Relaxed surfaces of Ga3Ti4C4Ta2 (P-6m2)

Miller indices refer to the conventional cell with roughly a = 3.1 Å, c = 20.9 Å. A slab's termination, or an adsorbate's site, needn't be the most stable one. Unless it was free, the lattice is the bulk crystal's, which may come from another functional.

A (0001) slab (4 C, 3 Ga, 2 Ta and 4 Ti atoms), relaxed in r2SCAN:
13
Lattice="3.1115 0 0 -1.5557 2.6946 0 0 0 33.1581" pbc="T T F"
Ga 0 0 7.49
Ti 1.556 0.898 9.611
C 0 1.796 10.698
Ta 0 0 12.019
C 1.556 0.898 13.355
Ti 0 1.796 14.437
Ga 0 0 16.579
Ti 0 1.796 18.721
C 1.556 0.898 19.803
Ta 0 0 21.139
C 0 1.796 22.46
Ti 1.556 0.898 23.547
Ga 0 0 25.668
